Relaxed structures: amorphous Zn71Zr29 oxide

A learned potential made each cell by melting and quenching, and DFT then relaxed it at 0 K.

A cell of the glass, with its volume free (O57Zn31Zr13), relaxed in r2SCAN+rVV10:
101
Lattice="10.7844 0 0 0 10.7844 0 0 0 10.7844" pbc="T T T"
O 1.325 7.189 0.067
O 6.885 7.593 0.103
O 10.623 0.074 0.23
O 5.389 5.341 0.208
Zn 2.492 8.78 0.206
O 7.88 10.627 0.317
Zn 9.07 1.583 0.396
Zn 1.015 4.01 0.375
O 2.934 4.311 0.609
O 3.965 7.579 0.648
O 1.49 2.022 0.747
Zn 9.141 5.756 0.655
Zn 6.534 3.896 0.923
Zr 6.076 0.753 1.054
O 9.489 7.655 1.15
Zn 8.068 8.932 1.112
O 5.21 2.495 1.507
O -0.001 5.119 1.578
Zn 3.278 2.581 1.706
Zr 3.946 5.785 1.669
Zr 0.529 7.284 1.847
O 4.875 10.118 1.843
O 7.918 4.888 1.925
O 1.458 9.313 1.891
Zr 0.646 0.478 2.084
Zn 6.927 6.624 2.056
O 9.86 1.982 2.17
Zn 3.226 9.912 2.748
Zn 9.607 4.02 2.821
O 2.328 6.557 2.793
O 7.121 0.647 2.906
O 2.599 1.063 2.89
O 7.37 8.343 2.935
O 5.401 5.948 3.063
O 9.69 10.098 3.074
O 3.657 4.045 3.196
Zn 6.085 9.68 3.4
Zr 8.788 1.156 3.793
O 10.262 7.016 3.806
Zn 2.135 4.858 3.882
O 0.43 4.114 4.194
Zn 3.949 1.403 4.332
Zr 9.078 8.56 4.252
O 8.829 3.082 4.438
O 2.54 9.236 4.412
O 0.285 0.863 4.47
Zr 5.267 4.377 4.55
Zn 2.818 7.377 4.531
O 5.641 2.471 4.662
O 5.07 10.518 4.791
Zr 0.854 2.534 5.342
Zn 0.083 5.886 5.274
O 1.992 5.933 5.55
Zn 1.112 10.014 5.454
O 2.762 2.284 5.645
O 6.837 5.289 5.561
O 8.265 0.455 5.661
Zn 6.352 0.957 5.684
O 7.593 8.421 5.698
O 4.398 7.46 5.822
Zn 8.418 4.234 5.881
O 10.287 9.002 5.865
Zn 3.985 9.353 5.88
Zn 6.286 7.123 6.152
O 4.37 4.518 6.341
O 9.75 5.543 6.806
O 10.561 2.69 6.985
Zn 3.347 6.152 6.958
O 2.648 10.254 6.953
Zn 8.036 9.611 7.103
Zn 9.463 1.1 7.207
Zn 3.846 2.769 7.225
O 5.297 1.122 7.321
Zn 10.161 7.555 7.299
Zn 6.2 4.731 7.572
O 7.853 3.367 7.673
O 1.214 7.557 7.827
O 6.372 6.58 8.138
Zn 1.326 9.382 8.181
O 0.005 0.05 8.277
O 7.979 0.398 8.308
Zr 9.86 4.126 8.494
O 8.945 8.514 8.518
Zr 3.957 0.042 8.57
O 2.738 1.863 8.662
O 5.227 3.432 8.673
Zr 6.688 1.937 8.807
O 4.696 8.961 8.775
O 3.609 6.058 8.873
O 0.893 4.531 9.242
Zn 1.639 6.301 9.205
Zn 7.952 7.065 9.259
Zr 1.048 1.291 9.625
O 8.849 5.413 9.616
Zn 9.287 10.113 9.639
O 10.069 2.452 9.69
Zn 4.009 4.308 9.801
Zr 5.148 7.291 9.758
O 2.319 10.268 9.81
O 5.312 0.769 9.924
O 7.338 2.412 10.693

A cell of the glass, with its volume free (O58Zn32Zr13), relaxed in r2SCAN+rVV10:
103
Lattice="10.7503 0 0 0 10.7503 0 0 0 10.7503" pbc="T T T"
Zn 2.675 6.672 0.117
O 4.444 7.489 0.09
O 7.33 7.501 0.09
O 6.597 4.828 0.276
O 4.642 2.788 0.358
O 0.964 9.445 0.36
Zn 9.232 2.405 0.516
Zn 2.5 2.968 0.528
Zr 0.167 5.125 0.717
Zn 1.297 0.4 1.204
Zn 0.041 8.03 1.243
Zr 4.661 0.805 1.273
Zr 7.413 9.281 1.427
Zn 7.692 6.071 1.509
O 1.366 6.6 1.623
Zn 5.514 4.028 1.767
O 1.021 3.539 1.92
Zn 4.806 7.782 1.929
O 2.839 1.312 1.974
O 9.232 8.641 2.144
O 9.502 5.488 2.231
O 5.338 9.843 2.221
O 8.875 2.802 2.373
O 6.708 7.573 2.517
O 5.691 1.973 2.688
O 0.347 0.494 2.982
O 6.869 4.849 3.043
O 8.004 10.545 2.997
Zn 10.677 2.36 3.095
Zn 7.536 1.602 3.185
Zn 2.454 3.87 3.195
O 4.236 4.48 3.176
Zn 0.609 6.48 3.547
O 0.616 8.41 3.525
O 3.999 7.678 3.619
Zr 9.884 9.796 3.775
Zr 8.645 4.427 3.861
Zn 2.058 0.889 4.143
Zn 5.028 9.49 4.09
Zn 5.55 3.318 4.202
Zn 6.687 7.069 4.327
Zn 2.345 8.508 4.252
O 1.972 5.42 4.477
Zn 3.858 5.948 4.497
O 3.382 10.284 4.608
O 1.858 2.72 4.699
O 7.474 2.839 4.837
O 9.969 3.041 4.852
O 10.177 5.562 4.933
O 6.274 8.74 5.33
O 9.189 0.415 5.433
O 7.516 5.797 5.506
O 9.36 8.71 5.644
O 0.98 10.529 5.557
Zr 0.867 4.138 5.755
O 5.111 3.597 6.035
Zn 9.22 6.837 6.048
Zn 7.594 9.951 6.005
O 2.163 8.142 6.17
O 4.632 6.422 6.287
Zr 8.72 2.164 6.375
Zr 2.828 10.045 6.657
Zn 5.306 1.823 6.773
O 7.017 0.939 6.871
Zr 6.076 5.086 6.939
O 3.576 1.127 6.959
Zr 10.402 10.112 6.972
Zn 5.673 8.121 7.134
Zn 2.838 6.724 7.209
O 1.871 5.007 7.312
O 10.347 3.216 7.354
O 7.453 3.717 7.894
O 9.44 6.322 7.911
O 4.289 9.176 7.958
O 7.388 9.242 7.977
O 9.338 0.788 8.094
O 1.425 10.43 8.134
O 6.671 6.725 8.272
Zn 9.197 4.489 8.462
O 10.171 8.769 8.507
O 4.876 4.649 8.711
Zn 0.384 6.982 8.736
O 5.511 1.538 8.844
Zn 2.881 4.272 8.777
Zn 3.487 1.144 8.908
Zr 7.309 0.341 9.016
Zn 0.321 2.338 9.037
O 2.204 7.393 9.055
Zr 8.384 7.807 9.153
O 2.238 2.508 9.362
Zn 2.125 9.288 9.584
Zr 6.147 3.265 9.704
Zn 4.76 9.226 9.841
Zn 5.752 6.302 9.983
Zn 10.292 10.28 9.995
O 10 3.895 10.114
O 7.672 1.997 10.236
O 8.482 9.754 10.341
O 10.069 6.777 10.449
O 3.449 10.627 10.429
O 2.126 4.85 10.542
O 10.737 1.283 10.708
O 6.119 10.386 10.67

A cell of the glass, with its volume free (O58Zn32Zr13), relaxed in r2SCAN+rVV10:
103
Lattice="10.8095 0 0 0 10.8095 0 0 0 10.8095" pbc="T T T"
Zn 4.509 3.353 0.016
Zr 8.209 2.744 0.241
O 5.315 8.081 0.39
O 3.876 5.087 0.498
O 0.398 9.731 0.616
Zn 9.453 10.501 0.617
Zr 2.144 0.157 0.823
Zn 5.593 0.954 0.814
O 3.746 1.689 0.877
O 1.487 3.892 0.925
O 9.471 4.052 1.023
O 7.774 6.473 1.085
O 1.426 7.042 1.058
Zr 7.064 8.462 1.314
Zn 3.753 8.342 1.635
O 9.314 1.431 1.758
O 6.853 2.108 1.886
Zn 0.067 2.823 1.895
Zr 2.482 5.535 1.993
Zn 0.25 8.344 2.024
O 6.283 10.355 2.125
Zn 9.424 5.544 2.185
O 8.783 9.618 2.338
O 1.322 1.28 2.388
O 3.203 9.999 2.517
Zn 3.015 2.313 2.637
O 3.886 6.82 2.826
Zn 6.829 5.801 2.858
Zr 7.955 0.612 3.083
O 9.946 7.118 3.13
O 6.893 7.709 3.282
Zn 5.912 3.004 3.427
O 2.805 4.015 3.43
Zn 4.839 10.631 3.37
O 8.313 4.721 3.62
O 0.04 3.653 3.673
O 0.798 9.169 3.729
O 4.513 1.68 3.762
O 1.481 6.093 3.828
Zn 0.576 0.326 3.894
Zn 8.656 8.392 3.909
O 5.656 4.788 4.004
Zn 2.662 9.382 4.43
O 9.661 0.958 4.6
O 7.37 2.141 4.561
Zn 4.293 6.108 4.612
Zr 9.144 3.312 4.761
O 7.537 10.031 4.806
Zr 0.403 7.439 4.859
Zn 6.192 8.483 4.924
Zr 1.474 4.366 5.013
O 4.557 9.498 4.963
O 1.959 0.293 5.378
Zn 3.554 1.45 5.414
Zn 6.758 5.1 5.704
O 9.628 8.469 5.731
O 5.849 6.836 5.879
O 1.993 8.17 6.021
O 3.167 5.489 6.144
O 2.498 2.916 6.173
O 10.726 3.317 6.163
Zr 8.998 10.479 6.232
Zn 6.516 2.032 6.349
O 0.398 5.896 6.287
O 8.471 4.433 6.37
Zn 0.959 1.706 6.513
O 4.874 1.174 6.803
Zn 4.687 10.024 6.799
O 5.827 3.81 6.939
Zn 3.92 3.853 7.137
O 0.011 0.235 7.34
O 7.761 0.873 7.306
Zn 1.61 9.811 7.257
Zr 2.193 6.665 7.585
Zr 9.984 4.578 7.829
Zn 5.728 7.175 7.761
Zn 9.873 7.962 7.924
O 8.705 9.411 7.959
O 5.9 9.113 8.07
O 3.246 10.288 8.135
O 0.956 8.187 8.448
Zn 4.095 1.188 8.656
Zn 6.629 4.059 8.652
O 1.38 5.147 8.682
O 9.452 6.333 8.698
O 3.817 7.16 8.665
O 0.033 2.964 8.767
O 3.557 3.053 8.995
Zr 7.297 10.444 8.965
Zn 10.514 1.063 9.092
O 6.357 5.981 9.142
O 8.495 3.981 9.273
Zn 4.348 9.169 9.469
O 5.5 0.299 9.813
Zr 1.687 3.441 9.81
O 8.761 1.022 9.968
O 1.404 1.319 10.136
Zn 8.139 5.943 10.052
Zn 4.839 6.368 10.296
Zn 1.342 8.203 10.308
O 6.309 3.102 10.351
O 7.959 9.35 10.571
O 2.946 9.272 10.798

A cell of the glass, with its volume free (O58Zn32Zr13), relaxed in r2SCAN+rVV10:
103
Lattice="10.7884 0 0 0 10.7884 0 0 0 10.7884" pbc="T T T"
Zn 8.209 10.014 0.122
O 9.514 0.653 0.239
Zn 3.359 1.353 0.309
Zn 2.033 8.166 0.257
Zn 0.45 10.537 0.708
O 5.376 5.358 0.871
Zn 0.994 2.732 1.045
Zr 9.514 7.15 1.104
O 3.694 8.717 1.124
O 8.138 3.592 1.239
O 4.194 2.77 1.251
O 1.889 0.961 1.44
Zn 4.475 6.897 1.486
Zn 8.803 1.799 1.638
O 0.712 7.633 1.6
O 1.307 4.67 1.845
O 8.47 9.068 1.88
O 7.746 6.438 1.989
Zn 6.602 4.603 2.129
Zn 9.834 4.199 2.273
Zn 3.175 4.072 2.361
O 10.597 2.379 2.532
O 0.039 10.327 2.547
Zn 6.954 8.172 2.591
O 3.359 5.938 2.81
O 10.033 6.072 2.923
Zn 4.77 1.912 2.965
Zn 3.973 9.578 2.964
O 5.203 8.036 3.126
O 8.142 0.81 3.151
Zr 1.299 6.378 3.193
Zr 1.22 0.985 3.531
O 6.183 3.119 3.468
Zr 9.167 9.997 3.649
O 2.848 2.517 3.657
O 5.049 0.286 3.88
O 8.829 4.069 4.079
O 6.25 5.826 4.144
Zr 8.261 6.025 4.134
O 2.62 10.367 4.214
Zn 7.794 2.341 4.267
O 2.496 7.685 4.272
O 8.405 8.105 4.315
Zr 4.423 6.858 4.685
O 1.084 4.941 4.807
O 0.182 10.45 4.904
Zn 5.729 4.106 5.056
O 3.92 4.816 5.061
Zn 10.229 3.569 5.34
O 0.112 7.498 5.281
O 0.875 2.095 5.405
Zr 2.577 3.445 5.534
O 4.399 8.836 5.661
Zr 1.672 8.987 5.673
O 8.649 10.164 5.727
Zr 4.23 0.145 5.753
O 8.953 2.068 5.823
O 8.367 6.192 6.14
O 3.944 2.175 6.413
Zr 9.091 8.159 6.372
Zr 10.297 0.667 6.605
Zr 0.729 5.994 6.629
O 6.578 3.706 6.738
O 5.127 6.5 6.712
O 2.497 10.432 6.849
O 2.251 7.344 7.035
O 10.47 4.305 7.204
O 10.677 9.429 7.225
Zn 7.438 10.468 7.245
O 5.586 0.016 7.307
O 2.246 4.644 7.302
Zn 6.814 5.621 7.284
Zn 5.445 8.501 7.26
Zn 8.107 2.748 7.472
O 7.428 8.468 7.573
Zn 5.026 3.083 7.796
O 10.188 6.953 7.914
O 8.718 0.776 8.08
O 0.629 1.376 8.271
Zn 1.038 3.328 8.333
Zr 3.62 6.31 8.325
Zn 2.067 0.015 8.697
O 4.36 4.572 8.833
Zn 9.415 5.317 8.835
Zn 10.548 8.559 9.007
O 8.957 3.357 9.109
O 7.443 5.707 9.134
O 4.942 7.804 9.068
Zn 5.747 0.714 9.245
Zn 7.178 7.648 9.378
Zn 9.795 1.669 9.464
O 6.023 2.585 9.499
O 3.779 0.235 9.678
O 2.427 6.583 9.965
O 1.121 9.554 9.975
O 1.552 3.372 10.163
Zn 7.467 3.931 10.2
O 8.963 8.287 10.18
O 6.468 9.96 10.193
Zn 4.643 9.277 10.325
Zn 4.792 3.912 10.557
Zn 1.266 5.249 10.705
O 10.134 5.718 10.668

A cell of the glass, with its volume free (O58Zn32Zr13), relaxed in r2SCAN+rVV10:
103
Lattice="10.7177 0 0 0 10.7177 0 0 0 10.7177" pbc="T T T"
O 5.435 10.046 0.136
Zn 7.69 3.599 0.273
Zr 5.71 5.992 0.339
O 10.198 7.104 0.315
O 9.51 4.286 0.397
O 2.41 7.493 0.376
O 8.632 9.81 0.422
Zr 3.301 9.339 0.472
Zn 3.076 3.347 1.02
O 1.58 4.992 1.028
O 1.114 9.867 0.999
Zr 5.927 1.081 1.108
O 4.103 5.034 1.178
O 7.748 1.94 1.361
O 4.688 7.603 1.386
Zn 8.676 7.977 1.367
Zn 0.662 0.985 1.598
Zr 10.405 5.445 1.727
O 6.702 4.813 1.77
O 4.654 2.31 2.052
Zn 8.522 10.704 2.14
O 1.887 2.331 2.195
Zr 2.962 6.378 2.242
Zn 0.561 8.65 2.335
O 3.712 9.977 2.436
O 8.827 6.463 2.601
Zn 5.637 8.809 2.552
O 6.622 10.487 2.621
Zn 3.287 1.161 2.841
O 0.95 6.831 2.857
Zn 5.742 3.572 3.013
O 9.407 9.087 3.044
O 9.992 0.986 3.088
Zn 8.777 2.582 3.091
O 10.188 3.983 3.286
Zn 7.094 5.856 3.398
Zn 1.491 3.543 3.694
O 2.903 4.902 3.734
O 6.673 7.74 3.813
O 3.373 7.6 3.889
O 7.045 2.302 4.05
O 1.167 9.277 4.201
Zn 8.664 7.696 4.258
Zn 6.598 0.433 4.531
O 5.879 4.748 4.561
Zr 3.251 9.55 4.605
O 2.967 0.835 4.659
Zr 10.182 10.337 4.701
Zn 1.506 7.236 4.769
Zn 9.817 4.599 5.098
Zn 4.085 5.179 5.241
O 5.177 9.973 5.165
O 8.458 6.011 5.355
O 8.277 0.024 5.498
Zn 5.762 8.193 5.455
O 1.285 3.292 5.612
Zn 6.975 3.32 5.668
O 0.626 5.909 5.872
O 9.694 8.607 5.909
Zn 2.224 1.711 6.143
O 0.484 0.507 6.218
O 8.972 3.233 6.238
O 4.727 6.76 6.335
Zn 6.761 6.078 6.445
O 2.64 8.617 6.429
Zn 9.78 6.87 6.737
O 7.056 7.933 6.929
Zn 10.042 1.878 7.12
O 3.489 4.389 7.055
Zr 1.489 4.549 7.206
Zr 8.199 9.524 7.21
O 6.531 4.383 7.252
Zn 1.595 9.978 7.356
O 5.418 1.938 7.526
O 2.822 0.835 7.78
Zn 8.408 4.245 7.917
Zr 3.624 7.356 7.906
O 9.315 0.4 8.242
O 9.589 5.7 8.227
O 0.639 3.044 8.278
O 6.616 10.325 8.401
Zn 7.221 1.493 8.548
O 1.877 6.294 8.465
Zr 4.992 3.678 8.552
Zr 4.603 0.339 8.815
O 9.056 8.606 8.81
O 3.983 9.002 8.978
O 1.015 9.221 9
O 8.389 2.794 9.158
O 4.498 6.08 9.282
Zn 2.001 1.81 9.4
Zn 8.837 6.771 9.589
O 3.176 3.443 9.706
Zn 0.913 7.456 9.812
Zr 10.194 10.183 9.826
Zn 10.195 3.033 9.88
O 6.312 4.429 9.895
O 5.605 1.852 9.958
Zn 6.998 9.169 10.024
Zn 2.714 5.408 10.142
O 3.218 0.528 10.399
O 0.269 1.336 10.395
O 7.274 7.338 10.67

A cell of the glass, with its volume free (O57Zn31Zr13), relaxed in r2SCAN+rVV10:
101
Lattice="10.79 0 0 0 10.79 0 0 0 10.79" pbc="T T T"
Zn 10.606 3.352 0.173
Zn 8.655 5.859 0.177
O 2.774 6.126 0.158
Zn 0.904 6.672 0.155
O 7.066 0.227 0.413
O 1.57 0.548 0.714
O 10.432 5.312 0.685
O 4.804 9.055 0.651
O 9.149 2.308 0.813
O 1.639 3.196 0.801
Zn 8.965 0.363 0.866
Zn 3.287 4.328 0.861
O 1.67 8.388 1.045
O 7.307 4.384 1.14
Zn 3.505 7.709 1.167
Zr 5.323 0.076 1.507
O 9.967 9.56 1.566
O 8.353 6.72 2.113
Zr 1.967 1.862 2.274
O 4.883 6.739 2.341
Zr 8.042 2.768 2.424
O 6.162 1.802 2.486
O 3.548 3.428 2.642
Zr 6.598 5.715 2.552
O 3.721 0.829 2.666
Zn 10.098 5.759 2.716
Zn 8.858 8.445 2.707
Zn 0.906 9.055 2.76
O 8.658 0.93 3.104
O 5.837 9.737 3.222
O 9.513 3.913 3.291
O 0.534 7.161 3.258
O 1.084 0.158 3.521
O 3.001 8.613 3.561
O 6.739 4.076 3.763
O 1.158 2.847 4.035
Zr 4.978 8.023 4.031
Zn 7.279 10.738 4.026
Zr 4.892 2.314 4.053
Zn 2.719 4.204 4.238
Zn 9.987 0.081 4.286
O 6.698 6.867 4.258
Zn 2.999 10.381 4.292
O 8.709 9.281 4.441
Zr 1.825 7.305 4.894
Zr 10.384 3.945 5.145
O 1.409 5.275 5.066
O 9.501 5.866 5.061
O 3.397 1.245 5.212
O 4.35 3.807 5.247
O 6.337 1.348 5.283
Zn 1.284 1.356 5.305
Zn 7.648 5.064 5.295
O 3.844 6.814 5.265
O 0.551 8.847 5.323
Zn 9.644 7.811 5.56
O 10.047 1.581 5.683
O 5.75 8.917 5.88
Zn 7.015 7.523 6.121
Zn 4.618 5.368 6.341
O 8.587 3.656 6.354
O 2.994 9.492 6.374
Zn 6.384 10.595 6.542
Zn 7.104 2.521 6.75
O 6.457 5.669 6.742
Zn 3.369 0.72 7.096
O 1.537 7.223 7.072
O 1.181 0.672 7.153
O 0.404 4.048 7.19
Zn 1.776 5.363 7.195
O 8.532 7.511 7.269
Zn 4.449 8.723 7.44
Zr 1.25 9.186 7.382
O 9.999 9.65 7.401
O 7.811 0.82 7.581
Zr 9.837 0.859 7.676
O 3.485 4.909 7.883
O 4.949 10.735 7.924
Zn 9.42 4.02 8.13
Zn 1.285 2.622 8.185
Zn 7.114 6.225 8.446
O 2.978 2.015 8.59
O 6.198 2.646 8.581
O 5.085 7.405 8.671
Zn 4.323 3.333 8.766
Zr 8.886 8.662 8.936
O 7.038 9.557 8.926
O 10.302 2.403 9.003
O 1.999 9.824 9.195
Zr 6.319 0.645 9.303
O 8.182 4.796 9.291
Zn 3.978 6.047 9.429
O 10.665 7.944 9.709
O 9.688 10.519 9.746
Zn 2.887 0.636 9.999
Zn 6.67 3.875 10.149
O 7.677 7.303 10.075
Zn 5.993 8.369 10.144
O 4.799 4.405 10.361
O 4.683 0.97 10.544
Zr 0.605 9.7 10.734
